Relaxed surfaces of GeS (Pnma)

Miller indices refer to the conventional cell with roughly a = 8.4 Å, b = 3.6 Å, c = 5.7 Å. A slab's termination, or an adsorbate's site, needn't be the most stable one. Unless it was free, the lattice is the bulk crystal's, which may come from another functional.

A (100) slab (8 Ge and 8 S atoms), relaxed in r2SCAN+D4:
16
Lattice="3.5932 0 0 0 5.6363 0 0 0 28.3249" pbc="T T F"
Ge 2.695 0.933 6.956
S 2.695 3.351 7.315
S 0.898 0.538 8.538
Ge 0.898 3.72 8.903
Ge 2.695 1.883 11.102
S 2.695 5.092 11.484
S 0.898 2.275 12.69
Ge 0.898 4.705 13.072
Ge 2.695 0.932 15.253
S 2.695 3.361 15.635
S 0.898 0.545 16.841
Ge 0.898 3.753 17.223
Ge 2.695 1.916 19.422
S 2.695 5.098 19.787
S 0.898 2.286 21.01
Ge 0.898 4.703 21.369
